Relaxed structures from a DFT study of an adlayer of Cp on Ir(211)

They can include metastable forms and reference structures, such as a clean host or a free molecule. Learned potentials proposed many of the starting structures, and made any amorphous part.

A slab (C35H35Ir120), relaxed in rev-vdW-DF2 with the first 60 atoms held:
190
Lattice="13.643 0 0 -2.7286 13.3674 0 0 0 27.5" pbc="T T F"
Ir 6.822 0 6
Ir -0.273 1.337 6
Ir 6.276 2.674 6
Ir -0.819 4.01 6
Ir 5.73 5.347 6
Ir -1.364 6.684 6
Ir 5.184 8.02 6
Ir -1.91 9.357 6
Ir 4.639 10.694 6
Ir -2.456 12.031 6
Ir 2.183 0.446 6.788
Ir 8.732 1.782 6.788
Ir 1.637 3.119 6.788
Ir 8.186 4.456 6.788
Ir 1.091 5.792 6.788
Ir 7.64 7.129 6.788
Ir 0.546 8.466 6.788
Ir 7.094 9.803 6.788
Ir 0 11.139 6.788
Ir 6.549 12.476 6.788
Ir 11.187 0.891 7.575
Ir 4.093 2.228 7.575
Ir 10.642 3.565 7.575
Ir 3.547 4.901 7.575
Ir 10.096 6.238 7.575
Ir 3.002 7.575 7.575
Ir 9.55 8.912 7.575
Ir 2.456 10.248 7.575
Ir 9.004 11.585 7.575
Ir 1.91 12.922 7.575
Ir 0 0 8.363
Ir 6.549 1.337 8.363
Ir -0.546 2.674 8.363
Ir 6.003 4.01 8.363
Ir -1.091 5.347 8.363
Ir 5.457 6.684 8.363
Ir -1.637 8.02 8.363
Ir 4.912 9.357 8.363
Ir -2.183 10.694 8.363
Ir 4.366 12.031 8.363
Ir 9.004 0.446 9.151
Ir 1.91 1.782 9.151
Ir 8.459 3.119 9.151
Ir 1.364 4.456 9.151
Ir 7.913 5.792 9.151
Ir 0.819 7.129 9.151
Ir 7.367 8.466 9.151
Ir 0.273 9.803 9.151
Ir 6.822 11.139 9.151
Ir -0.273 12.476 9.151
Ir 4.366 0.891 9.938
Ir 10.914 2.228 9.938
Ir 3.82 3.565 9.938
Ir 10.369 4.901 9.938
Ir 3.274 6.238 9.938
Ir 9.823 7.575 9.938
Ir 2.729 8.912 9.938
Ir 9.277 10.248 9.938
Ir 2.183 11.585 9.938
Ir 8.732 12.922 9.938
Ir 13.358 1.333 10.704
Ir 6.251 2.671 10.718
Ir 12.8 4.004 10.742
Ir 5.724 5.344 10.695
Ir 12.253 6.674 10.723
Ir 5.16 8.014 10.699
Ir 11.705 9.356 10.725
Ir 4.616 10.701 10.711
Ir 11.165 12.012 10.716
Ir 4.081 13.362 10.738
Ir 1.602 3.119 11.45
Ir 7.071 9.796 11.445
Ir 2.156 0.426 11.466
Ir 8.693 1.778 11.462
Ir 8.15 4.468 11.488
Ir 1.056 5.784 11.466
Ir 7.631 7.108 11.467
Ir 0.508 8.454 11.451
Ir -0.033 11.136 11.487
Ir 6.52 12.48 11.457
Ir 11.201 0.874 12.294
Ir 4.11 2.25 12.275
Ir 10.649 3.595 12.293
Ir 3.551 4.911 12.291
Ir 10.112 6.23 12.3
Ir 3.007 7.57 12.271
Ir 9.567 8.892 12.304
Ir 2.456 10.224 12.312
Ir 9.018 11.589 12.309
Ir 1.915 12.906 12.257
Ir 13.623 0.014 13.046
Ir 5.979 4.019 13.098
Ir 5.448 6.688 13.053
Ir 11.99 7.992 13.109
Ir 4.908 9.368 13.072
Ir 6.532 1.348 13.288
Ir -0.537 2.65 13.266
Ir -1.066 5.349 13.335
Ir 11.448 10.653 13.292
Ir 4.327 12.006 13.302
Ir 8.433 3.128 13.749
Ir 0.806 7.15 13.741
Ir 7.307 8.48 13.726
Ir 6.786 11.093 13.719
Ir 8.975 0.452 13.798
Ir 1.939 1.792 13.758
Ir 1.399 4.442 13.779
Ir 0.273 9.729 13.78
Ir 7.794 5.784 13.947
Ir -0.375 12.559 13.883
Ir 4.268 0.867 14.503
Ir 10.794 2.203 14.509
Ir 3.264 6.242 14.545
Ir 3.807 3.572 14.608
Ir 10.265 4.843 14.647
Ir 9.741 7.607 14.56
Ir 2.74 8.901 14.636
Ir 9.095 10.221 14.587
Ir 2.001 11.559 14.583
Ir 8.641 12.895 14.606
C -0.224 2.786 15.45
C -1.744 10.701 15.424
C 6.779 1.212 15.504
C -0.736 5.094 15.521
C 4.529 12.267 15.501
C 7.932 0.251 15.575
C 0.424 4.14 15.573
C -0.425 10.039 15.723
C -1.532 12.139 15.69
H 0.357 1.918 15.796
H -2.357 12.837 15.816
H 6.964 2.231 15.867
H -0.576 6.102 15.929
H 11.036 10.214 15.907
H 5.083 11.389 15.857
C 12.042 2.891 16.023
C 7.482 6.637 16.018
C 5.585 0.517 16.087
C 11.744 4.354 16.091
C 7.69 5.22 16.055
H 6.516 7.121 16.093
C 3.172 12.421 16.104
H 6.899 4.487 16.211
H 5.24 8.945 16.206
C 0.545 11.092 16.21
C -0.209 12.355 16.157
C 4.121 6.967 16.348
C 4.28 8.434 16.282
H -0.495 9.1 16.283
H 1.112 4.251 16.427
C 9.103 4.97 16.448
C 8.739 7.322 16.406
C 7.833 11.972 16.416
H 6.756 12.09 16.439
H 8.583 0.423 16.453
H 4.981 2.652 16.571
C 9.715 6.29 16.635
C 2.715 6.706 16.574
C 2.063 8.033 16.649
C 8.432 10.631 16.636
H 4.908 6.309 16.699
C 3.069 9.053 16.738
H 0.119 13.258 16.673
H 2.342 1.932 16.837
C 4.141 3.324 16.776
H 11.855 2.32 16.945
H 7.735 9.822 16.887
C 8.742 12.951 16.929
H 5.149 0.92 17.012
H 1.029 8.17 16.956
H 8.723 8.226 17.011
H 9.331 4.136 17.116
H 11.416 4.683 17.084
H 2.336 5.843 17.123
H 1.113 10.883 17.124
H 3.003 11.925 17.071
H 11.169 0.595 17.193
H 10.632 6.469 17.191
H 2.974 10.046 17.165
C 2.915 2.713 17.332
C 9.583 10.883 17.512
C 9.788 12.231 17.641
C 4.539 4.306 17.801
H 5.489 4.836 17.814
H 10.213 10.103 17.942
H 10.606 12.703 18.186
C 2.587 3.342 18.504
C 3.619 4.309 18.814
H 1.709 3.138 19.117
H 3.668 4.907 19.724

A slab (C40H40Ir120), relaxed in rev-vdW-DF2 with the first 60 atoms held:
200
Lattice="13.643 0 0 -2.7286 13.3674 0 0 0 27.5" pbc="T T F"
Ir 6.822 0 6
Ir -0.273 1.337 6
Ir 6.276 2.674 6
Ir -0.819 4.01 6
Ir 5.73 5.347 6
Ir -1.364 6.684 6
Ir 5.184 8.02 6
Ir -1.91 9.357 6
Ir 4.639 10.694 6
Ir -2.456 12.031 6
Ir 2.183 0.446 6.788
Ir 8.732 1.782 6.788
Ir 1.637 3.119 6.788
Ir 8.186 4.456 6.788
Ir 1.091 5.792 6.788
Ir 7.64 7.129 6.788
Ir 0.546 8.466 6.788
Ir 7.094 9.803 6.788
Ir 0 11.139 6.788
Ir 6.549 12.476 6.788
Ir 11.187 0.891 7.575
Ir 4.093 2.228 7.575
Ir 10.642 3.565 7.575
Ir 3.547 4.901 7.575
Ir 10.096 6.238 7.575
Ir 3.002 7.575 7.575
Ir 9.55 8.912 7.575
Ir 2.456 10.248 7.575
Ir 9.004 11.585 7.575
Ir 1.91 12.922 7.575
Ir 0 0 8.363
Ir 6.549 1.337 8.363
Ir -0.546 2.674 8.363
Ir 6.003 4.01 8.363
Ir -1.091 5.347 8.363
Ir 5.457 6.684 8.363
Ir -1.637 8.02 8.363
Ir 4.912 9.357 8.363
Ir -2.183 10.694 8.363
Ir 4.366 12.031 8.363
Ir 9.004 0.446 9.151
Ir 1.91 1.782 9.151
Ir 8.459 3.119 9.151
Ir 1.364 4.456 9.151
Ir 7.913 5.792 9.151
Ir 0.819 7.129 9.151
Ir 7.367 8.466 9.151
Ir 0.273 9.803 9.151
Ir 6.822 11.139 9.151
Ir -0.273 12.476 9.151
Ir 4.366 0.891 9.938
Ir 10.914 2.228 9.938
Ir 3.82 3.565 9.938
Ir 10.369 4.901 9.938
Ir 3.274 6.238 9.938
Ir 9.823 7.575 9.938
Ir 2.729 8.912 9.938
Ir 9.277 10.248 9.938
Ir 2.183 11.585 9.938
Ir 8.732 12.922 9.938
Ir 13.346 1.339 10.7
Ir 6.253 2.659 10.693
Ir 12.799 4.003 10.736
Ir 5.721 5.345 10.69
Ir 12.255 6.677 10.709
Ir 5.159 8.031 10.719
Ir 11.711 9.354 10.713
Ir 4.616 10.676 10.725
Ir 11.174 12.018 10.703
Ir 4.079 13.361 10.699
Ir 2.148 0.442 11.453
Ir 8.713 1.775 11.483
Ir 1.596 3.119 11.458
Ir 8.178 4.425 11.481
Ir 1.057 5.794 11.455
Ir 7.614 7.117 11.452
Ir 0.519 8.46 11.457
Ir 7.068 9.801 11.497
Ir -0.036 11.135 11.481
Ir 6.527 12.458 11.493
Ir 11.188 0.89 12.33
Ir 4.096 2.232 12.29
Ir 10.643 3.546 12.285
Ir 3.556 4.908 12.279
Ir 10.124 6.237 12.281
Ir 3.023 7.577 12.321
Ir 9.556 8.903 12.313
Ir 2.46 10.266 12.339
Ir 9.005 11.577 12.291
Ir 1.863 12.907 12.312
Ir 0.008 0.043 13.001
Ir 6.502 1.312 13.031
Ir 6.001 4.02 13.037
Ir 5.457 6.674 13.039
Ir 4.326 12.043 13.036
Ir -1.632 8.033 13.108
Ir 13.088 2.669 13.308
Ir -1.087 5.378 13.272
Ir 4.924 9.314 13.286
Ir 11.429 10.646 13.313
Ir 1.389 4.48 13.744
Ir 8.972 0.431 13.777
Ir 1.943 1.79 13.75
Ir 7.899 5.774 13.755
Ir 0.836 7.15 13.76
Ir 7.376 8.37 13.803
Ir 0.267 9.786 13.762
Ir -0.406 12.511 13.845
Ir 8.321 3.102 13.92
Ir 6.757 11.23 13.877
Ir 10.282 4.853 14.526
Ir 4.27 0.873 14.574
Ir 3.831 3.553 14.568
Ir 3.277 6.243 14.61
Ir 9.782 7.485 14.594
Ir 9.1 10.172 14.603
Ir 2.126 11.64 14.599
Ir 8.983 12.917 14.609
Ir 10.788 2.208 14.723
Ir 2.544 8.885 14.661
C 5.316 9.347 15.422
C -0.195 2.989 15.459
C 0.41 4.351 15.537
C -0.762 5.277 15.457
C -2.031 10.845 15.52
H 6.452 1.767 15.604
C 5.503 10.788 15.639
C -1.633 12.292 15.589
C 7.535 1.895 15.656
C 6.655 8.715 15.744
H 4.647 11.454 15.72
C 8.428 0.723 15.802
H 0.461 2.188 15.822
H -0.631 6.296 15.826
H -1.263 10.114 15.818
H 6.343 5.634 15.904
H 4.431 8.9 15.918
C 10.71 13.013 15.927
C 11.722 4.554 16.028
C 8.202 3.082 16.087
C 12.111 3.09 16.091
C 6.814 11.062 16.095
C 5.331 5.356 16.2
C 7.589 9.814 16.208
C 10.308 10.685 16.229
H 5.255 13.183 16.207
H 6.647 7.803 16.35
H 13.503 0.644 16.357
C 9.666 1.257 16.427
C 4.875 4.006 16.383
H 1.052 4.508 16.41
H -0.247 8.092 16.407
H -0.955 12.492 16.433
H 7.716 3.968 16.485
C 4.286 6.273 16.511
C 9.794 12.055 16.485
C 9.531 2.667 16.565
H 5.557 3.204 16.64
C 3.447 4.06 16.642
H 7.106 11.978 16.6
C 1.382 12.175 16.571
C 3.894 0.287 16.663
C 3.078 5.502 16.677
H 9.111 8.271 16.75
C 1.843 8.867 16.73
H 1.535 9.918 16.68
C 9.669 7.326 16.758
H 0.555 11.487 16.764
H 2.897 0.692 16.868
H 11.273 5.005 16.924
H 4.442 7.282 16.877
H 10.339 0.657 17.04
C 0.636 8.076 17.041
H 10.263 9.956 17.045
H 12.026 2.598 17.075
H 7.877 5.967 17.061
C 2.697 11.934 17.087
H 2.893 3.297 17.193
H 2.202 5.891 17.19
H 8.111 9.662 17.163
H 10.07 3.272 17.288
H 3.115 10.959 17.305
H 9.137 12.258 17.336
C 5.026 0.791 17.407
C 8.875 6.249 17.383
H 11.658 8.16 17.479
C 10.867 7.427 17.608
C 3.222 13.15 17.608
H 5.116 1.807 17.781
C 2.724 8.634 17.898
H 3.702 9.092 18.057
H 4.182 13.256 18.112
C 0.786 7.458 18.251
C 9.537 5.773 18.482
C 10.78 6.504 18.619
H 0.051 6.828 18.75
C 2.09 7.809 18.783
H 9.184 4.998 19.164
H 11.502 6.36 19.423
H 2.484 7.477 19.744

A slab (C40H40Ir120), relaxed in rev-vdW-DF2 with the first 60 atoms held:
200
Lattice="13.643 0 0 -2.7286 13.3674 0 0 0 27.5" pbc="T T F"
Ir 6.822 0 6
Ir -0.273 1.337 6
Ir 6.276 2.674 6
Ir -0.819 4.01 6
Ir 5.73 5.347 6
Ir -1.364 6.684 6
Ir 5.184 8.02 6
Ir -1.91 9.357 6
Ir 4.639 10.694 6
Ir -2.456 12.031 6
Ir 2.183 0.446 6.788
Ir 8.732 1.782 6.788
Ir 1.637 3.119 6.788
Ir 8.186 4.456 6.788
Ir 1.091 5.792 6.788
Ir 7.64 7.129 6.788
Ir 0.546 8.466 6.788
Ir 7.094 9.803 6.788
Ir 0 11.139 6.788
Ir 6.549 12.476 6.788
Ir 11.187 0.891 7.575
Ir 4.093 2.228 7.575
Ir 10.642 3.565 7.575
Ir 3.547 4.901 7.575
Ir 10.096 6.238 7.575
Ir 3.002 7.575 7.575
Ir 9.55 8.912 7.575
Ir 2.456 10.248 7.575
Ir 9.004 11.585 7.575
Ir 1.91 12.922 7.575
Ir 0 0 8.363
Ir 6.549 1.337 8.363
Ir -0.546 2.674 8.363
Ir 6.003 4.01 8.363
Ir -1.091 5.347 8.363
Ir 5.457 6.684 8.363
Ir -1.637 8.02 8.363
Ir 4.912 9.357 8.363
Ir -2.183 10.694 8.363
Ir 4.366 12.031 8.363
Ir 9.004 0.446 9.151
Ir 1.91 1.782 9.151
Ir 8.459 3.119 9.151
Ir 1.364 4.456 9.151
Ir 7.913 5.792 9.151
Ir 0.819 7.129 9.151
Ir 7.367 8.466 9.151
Ir 0.273 9.803 9.151
Ir 6.822 11.139 9.151
Ir -0.273 12.476 9.151
Ir 4.366 0.891 9.938
Ir 10.914 2.228 9.938
Ir 3.82 3.565 9.938
Ir 10.369 4.901 9.938
Ir 3.274 6.238 9.938
Ir 9.823 7.575 9.938
Ir 2.729 8.912 9.938
Ir 9.277 10.248 9.938
Ir 2.183 11.585 9.938
Ir 8.732 12.922 9.938
Ir 13.353 1.333 10.693
Ir 6.258 2.676 10.723
Ir 12.801 4.002 10.705
Ir 5.716 5.334 10.722
Ir 12.257 6.68 10.699
Ir 5.162 8.013 10.696
Ir 11.71 9.368 10.717
Ir 4.612 10.7 10.725
Ir 11.171 12.021 10.722
Ir 4.078 13.359 10.716
Ir 1.074 5.783 11.441
Ir 2.146 0.449 11.485
Ir 8.706 1.777 11.49
Ir 1.616 3.091 11.467
Ir 8.172 4.442 11.485
Ir 7.607 7.134 11.482
Ir 0.522 8.479 11.468
Ir 7.068 9.781 11.455
Ir -0.014 11.133 11.48
Ir 6.518 12.48 11.46
Ir 11.17 0.905 12.288
Ir 4.105 2.235 12.286
Ir 10.642 3.583 12.33
Ir 3.555 4.889 12.294
Ir 10.09 6.251 12.324
Ir 3.008 7.578 12.276
Ir 9.558 8.925 12.284
Ir 2.447 10.239 12.325
Ir 9.013 11.576 12.282
Ir 1.91 12.934 12.323
Ir 6.538 1.309 13.048
Ir 13.622 0.011 13.059
Ir -0.545 2.671 13.082
Ir 12.529 5.345 13.078
Ir 5.443 6.682 13.07
Ir 11.994 7.985 13.05
Ir 4.915 9.337 13.071
Ir -2.187 10.723 13.248
Ir 5.992 4.036 13.264
Ir 4.337 12.009 13.277
Ir 1.299 4.473 13.718
Ir 0.759 7.082 13.749
Ir 6.814 11.138 13.702
Ir 7.926 5.809 13.769
Ir -0.275 12.501 13.771
Ir 8.948 0.426 13.897
Ir 1.833 1.74 13.901
Ir 8.468 3.026 13.862
Ir 7.29 8.441 13.901
Ir 0.26 9.656 13.895
Ir 3.2 6.223 14.544
Ir 8.685 12.935 14.53
Ir 4.329 0.902 14.576
Ir 10.985 2.2 14.591
Ir 3.626 3.568 14.55
Ir 9.764 7.601 14.573
Ir 2.787 8.853 14.588
Ir 9.101 10.275 14.568
Ir 2.046 11.548 14.632
Ir 10.317 4.908 14.705
C 6.43 4.219 15.403
C -1.787 10.923 15.389
C 4.774 11.802 15.408
H 5.347 10.856 15.485
C 7.124 2.95 15.607
C -1.139 9.637 15.631
H 6.607 1.998 15.663
H -0.107 4.563 15.741
C 7.436 5.271 15.713
H -1.673 8.696 15.703
C -0.756 11.952 15.716
H 10.891 11.123 15.849
C 5.528 13.032 15.83
H 5.466 4.378 15.879
H 11.86 6.577 15.884
H -0.435 2.271 16.011
C 2.046 1.729 16.081
C 8.435 3.178 16.081
C 7.474 8.483 16.075
C 0.165 9.83 16.113
C 12.327 1.669 16.212
C 8.709 4.613 16.21
C 0.502 11.261 16.209
C 3.497 11.734 16.189
H 6.533 12.829 16.231
C 12.377 0.187 16.346
C 2.389 3.156 16.31
H 7.042 6.109 16.285
C 4.224 6.885 16.295
C 4.04 8.361 16.305
C 7.876 9.896 16.337
H -1.131 12.787 16.304
C 3.315 0.993 16.431
C 11.656 5.616 16.397
H 5.199 6.419 16.422
C 8.714 7.699 16.414
H 4.867 9.061 16.409
H 10.616 13.047 16.381
H 1.122 1.359 16.535
H 1.628 3.904 16.515
H 6.54 8.135 16.525
H 9.036 2.42 16.563
C -0.742 4.843 16.583
H 0.67 9.043 16.638
H 7.156 10.675 16.589
C 4.338 1.948 16.709
C 3.769 3.278 16.691
C 9.782 8.596 16.712
C 9.261 9.953 16.713
C 2.979 6.314 16.784
C 2.724 8.609 16.841
H 3.382 10.822 16.777
C 7.392 0.28 16.854
H 8.662 6.746 16.919
H 3.304 0.049 16.962
C 11.223 2.131 16.996
C 3.533 12.923 17.048
C 2.082 7.364 17.079
H 5.271 1.73 17.213
H 9.12 4.928 17.174
H 2.826 5.322 17.184
H 10.688 8.309 17.244
H 0.942 11.594 17.16
H 11.049 3.166 17.274
H 4.213 4.092 17.263
H 2.402 9.538 17.301
H 9.726 10.756 17.283
C 8.603 13.225 17.305
H 7.663 1.15 17.449
H 1.064 7.206 17.441
C 10.646 1.005 17.663
H 8.401 12.234 17.705
C 11.157 5.784 17.783
H 2.787 13.116 17.821
C -0.545 4.574 17.907
H 10.281 6.351 18.086
H 9.794 1.041 18.342
H 0.274 4.001 18.345
C 12.005 5.163 18.656
H 11.894 5.129 19.74

A slab (C40H40Ir120), relaxed in rev-vdW-DF2 with the first 60 atoms held:
200
Lattice="13.643 0 0 -2.7286 13.3674 0 0 0 27.5" pbc="T T F"
Ir 6.822 0 6
Ir -0.273 1.337 6
Ir 6.276 2.674 6
Ir -0.819 4.01 6
Ir 5.73 5.347 6
Ir -1.364 6.684 6
Ir 5.184 8.02 6
Ir -1.91 9.357 6
Ir 4.639 10.694 6
Ir -2.456 12.031 6
Ir 2.183 0.446 6.788
Ir 8.732 1.782 6.788
Ir 1.637 3.119 6.788
Ir 8.186 4.456 6.788
Ir 1.091 5.792 6.788
Ir 7.64 7.129 6.788
Ir 0.546 8.466 6.788
Ir 7.094 9.803 6.788
Ir 0 11.139 6.788
Ir 6.549 12.476 6.788
Ir 11.187 0.891 7.575
Ir 4.093 2.228 7.575
Ir 10.642 3.565 7.575
Ir 3.547 4.901 7.575
Ir 10.096 6.238 7.575
Ir 3.002 7.575 7.575
Ir 9.55 8.912 7.575
Ir 2.456 10.248 7.575
Ir 9.004 11.585 7.575
Ir 1.91 12.922 7.575
Ir 0 0 8.363
Ir 6.549 1.337 8.363
Ir -0.546 2.674 8.363
Ir 6.003 4.01 8.363
Ir -1.091 5.347 8.363
Ir 5.457 6.684 8.363
Ir -1.637 8.02 8.363
Ir 4.912 9.357 8.363
Ir -2.183 10.694 8.363
Ir 4.366 12.031 8.363
Ir 9.004 0.446 9.151
Ir 1.91 1.782 9.151
Ir 8.459 3.119 9.151
Ir 1.364 4.456 9.151
Ir 7.913 5.792 9.151
Ir 0.819 7.129 9.151
Ir 7.367 8.466 9.151
Ir 0.273 9.803 9.151
Ir 6.822 11.139 9.151
Ir -0.273 12.476 9.151
Ir 4.366 0.891 9.938
Ir 10.914 2.228 9.938
Ir 3.82 3.565 9.938
Ir 10.369 4.901 9.938
Ir 3.274 6.238 9.938
Ir 9.823 7.575 9.938
Ir 2.729 8.912 9.938
Ir 9.277 10.248 9.938
Ir 2.183 11.585 9.938
Ir 8.732 12.922 9.938
Ir 13.346 1.339 10.7
Ir 6.254 2.659 10.693
Ir 12.799 4.003 10.736
Ir 5.721 5.345 10.69
Ir 12.255 6.677 10.709
Ir 5.159 8.031 10.718
Ir 11.711 9.354 10.713
Ir 4.616 10.677 10.725
Ir 11.174 12.018 10.703
Ir 4.079 13.361 10.699
Ir 2.149 0.442 11.453
Ir 8.714 1.775 11.483
Ir 1.597 3.119 11.458
Ir 8.178 4.424 11.481
Ir 1.057 5.794 11.455
Ir 7.614 7.117 11.452
Ir 0.519 8.461 11.457
Ir 7.068 9.801 11.497
Ir -0.036 11.135 11.482
Ir 6.527 12.458 11.493
Ir 11.188 0.89 12.33
Ir 4.096 2.232 12.289
Ir 10.644 3.546 12.286
Ir 3.556 4.908 12.279
Ir 10.125 6.237 12.28
Ir 3.023 7.577 12.321
Ir 9.557 8.903 12.312
Ir 2.461 10.267 12.339
Ir 9.005 11.577 12.291
Ir 1.863 12.908 12.311
Ir 0.008 0.044 13.001
Ir 6.503 1.312 13.031
Ir 6.002 4.02 13.037
Ir 5.457 6.674 13.039
Ir 4.327 12.043 13.037
Ir -1.631 8.033 13.108
Ir 13.089 2.669 13.309
Ir -1.086 5.378 13.272
Ir 4.925 9.314 13.286
Ir 11.43 10.645 13.313
Ir 1.391 4.48 13.744
Ir 8.973 0.431 13.778
Ir 1.944 1.791 13.75
Ir 7.9 5.774 13.755
Ir 0.837 7.151 13.761
Ir 7.377 8.37 13.802
Ir 0.269 9.786 13.763
Ir -0.406 12.511 13.845
Ir 8.322 3.102 13.92
Ir 6.758 11.23 13.877
Ir 10.283 4.853 14.525
Ir 4.271 0.873 14.574
Ir 3.834 3.553 14.568
Ir 3.279 6.242 14.609
Ir 9.782 7.485 14.594
Ir 9.101 10.173 14.602
Ir 2.126 11.64 14.599
Ir 8.984 12.918 14.609
Ir 10.79 2.208 14.723
Ir 2.547 8.884 14.66
C 5.32 9.345 15.421
C -0.193 2.992 15.46
C 0.413 4.354 15.538
C -0.759 5.28 15.457
C -2.031 10.844 15.52
H 6.455 1.764 15.605
C 5.506 10.786 15.64
C -1.631 12.291 15.588
C 7.537 1.894 15.657
C 6.659 8.714 15.744
H 4.648 11.452 15.722
C 8.432 0.723 15.804
H 0.462 2.191 15.824
H -0.628 6.299 15.826
H -1.264 10.113 15.817
H 6.358 5.627 15.916
H 4.435 8.896 15.914
C 10.713 13.014 15.926
C 11.724 4.558 16.027
C 8.203 3.082 16.087
C 12.113 3.093 16.091
C 6.816 11.061 16.095
C 5.344 5.351 16.205
C 7.592 9.813 16.207
C 10.308 10.687 16.229
H 5.26 13.183 16.21
H 6.652 7.801 16.349
H 13.506 0.646 16.354
C 9.67 1.258 16.428
C 4.883 4.003 16.385
H 1.056 4.512 16.411
H -0.217 8.073 16.44
H -0.954 12.489 16.434
H 7.716 3.968 16.486
C 4.299 6.27 16.507
C 9.795 12.057 16.484
C 9.534 2.669 16.565
H 5.561 3.197 16.637
C 3.454 4.06 16.642
H 7.108 11.977 16.601
C 1.383 12.176 16.571
C 3.887 0.287 16.661
C 3.088 5.503 16.676
H 9.11 8.268 16.748
C 1.869 8.869 16.736
H 1.551 9.917 16.681
C 9.682 7.33 16.758
H 0.56 11.482 16.766
H 2.888 0.688 16.861
H 11.275 5.008 16.924
H 4.456 7.279 16.871
H 10.343 0.66 17.042
H 10.261 9.958 17.045
H 12.027 2.603 17.075
H 7.908 5.954 17.095
C 0.672 8.07 17.067
C 2.698 11.943 17.092
H 2.899 3.299 17.194
H 2.215 5.894 17.191
H 8.115 9.662 17.163
H 10.072 3.274 17.288
H 3.122 10.971 17.31
H 9.139 12.261 17.336
C 5.015 0.798 17.405
C 8.907 6.25 17.402
H 11.67 8.194 17.448
C 10.888 7.453 17.593
C 3.216 13.162 17.61
H 5.097 1.815 17.779
C 2.765 8.652 17.897
H 3.741 9.117 18.041
H 4.175 13.275 18.114
C 0.84 7.464 18.279
C 9.587 5.794 18.498
C 10.823 6.54 18.614
H 0.115 6.832 18.791
C 2.147 7.828 18.795
H 9.251 5.023 19.193
H 11.557 6.411 19.409
H 2.554 7.507 19.753
